Relaxed structures: β-Al0.75Ga1.25O3/β-AlIn0.5Ga0.5O3 on β-Ga2O3(−201)

Each layer is strained to the substrate's lattice, and an alloy is one ordered cell. In a superlattice, the layers' middles were held while the interfaces relaxed.

A superlattice of the two layers (Al21Ga21In6O72), relaxed in r2SCAN:
120
Lattice="14.7367 0 0 0 3.039 0 5.8734 0 28.0228" pbc="T T T"
O 13.156 0 0.829
O 3.255 0 0.943
O 5.59 1.52 0.913
O 10.891 1.52 0.984
O 8.05 0 1.222
O 0.914 1.52 1.199
Ga 14.753 0 1.719
Ga 7.199 1.52 1.786
Ga 3.388 0 2.808
Ga 10.864 1.52 2.853
O 9.934 0 3.36
O 2.53 1.52 3.422
O 5.098 0 3.542
O 14.851 0 3.604
O 7.538 1.52 3.622
O 12.519 1.52 3.636
Al 8.497 0 4.596
Al 13.185 0 4.57
Al 1.063 1.52 4.6
Ga 5.784 1.52 4.572
O 1.735 0 5.535
O 9.172 1.52 5.525
O 6.812 0 5.571
O 14.131 1.52 5.559
O 11.731 0 5.75
O 4.282 1.52 5.788
Ga 3.39 0 6.333
Ga 10.84 1.52 6.305
Ga 6.851 0 7.438
Ga 14.276 1.52 7.431
O 13.387 0 7.986
O 5.96 1.52 7.992
O 3.552 0 8.199
O 8.544 0 8.155
O 11.004 1.52 8.172
O 15.949 1.52 8.207
Ga 9.244 1.52 9.145
Al 11.926 0 9.168
Al 16.616 0 9.153
Al 4.516 1.52 9.168
O 5.177 0 10.141
O 2.854 1.52 10.105
O 12.596 1.52 10.094
O 10.254 0 10.152
O 15.182 0 10.36
O 7.715 1.52 10.36
Ga 14.251 1.52 10.866
Ga 6.849 0 10.952
Ga 3.155 1.52 11.944
Ga 10.282 0 12.027
O 17.046 0 12.507
O 9.395 1.52 12.552
O 14.26 1.52 12.725
O 7.054 0 12.813
O 11.911 0 12.85
O 4.756 1.52 12.828
Al 5.401 0 13.769
In 15.371 0 13.788
Al 8.041 1.52 13.817
Ga 12.553 1.52 13.876
O 8.725 0 14.739
O 6.336 1.52 14.735
O 13.511 0 14.941
O 3.977 0 15.034
O 16.118 1.52 14.99
O 11.04 1.52 15.066
Al 10.301 0 15.602
Ga 17.81 1.52 15.606
Ga 6.446 1.52 16.576
Al 13.75 0 16.741
O 5.648 0 17.228
O 8.135 1.52 17.217
O 12.989 1.52 17.214
O 10.678 0 17.374
O 17.623 1.52 17.467
O 15.281 0 17.631
Al 11.618 1.52 18.437
In 3.972 0 18.546
In 8.797 0 18.468
Al 15.922 1.52 18.57
O 12.257 0 19.395
O 9.942 1.52 19.487
O 16.842 0 19.653
O 7.173 0 19.849
O 4.652 1.52 19.774
O 14.534 1.52 19.797
Al 13.793 0 20.314
Ga 6.317 1.52 20.44
Ga 9.891 1.52 21.327
Al 17.152 0 21.453
O 9.035 0 21.917
O 11.556 1.52 21.993
O 16.411 1.52 21.969
O 14.103 0 22.114
O 6.267 1.52 22.279
O 18.688 0 22.372
In 12.237 0 23.221
Al 15.027 1.52 23.205
In 7.411 0 23.311
Al 19.327 1.52 23.33
O 15.672 0 24.144
O 13.325 1.52 24.304
O 5.526 0 24.407
O 10.569 0 24.548
O 8.086 1.52 24.547
O 17.956 1.52 24.555
Al 17.203 0 25.043
Ga 9.77 1.52 25.2
Al 5.853 0 26.193
Ga 13.14 1.52 26.168
O 12.232 0 26.739
O 19.841 1.52 26.732
O 17.477 0 26.846
O 14.84 1.52 26.777
O 7.444 0 27.034
O 9.854 1.52 27.045
Al 18.395 1.52 27.896
Al 10.8 0 28.014
In 15.602 0 27.972
Al 8.138 1.52 27.951
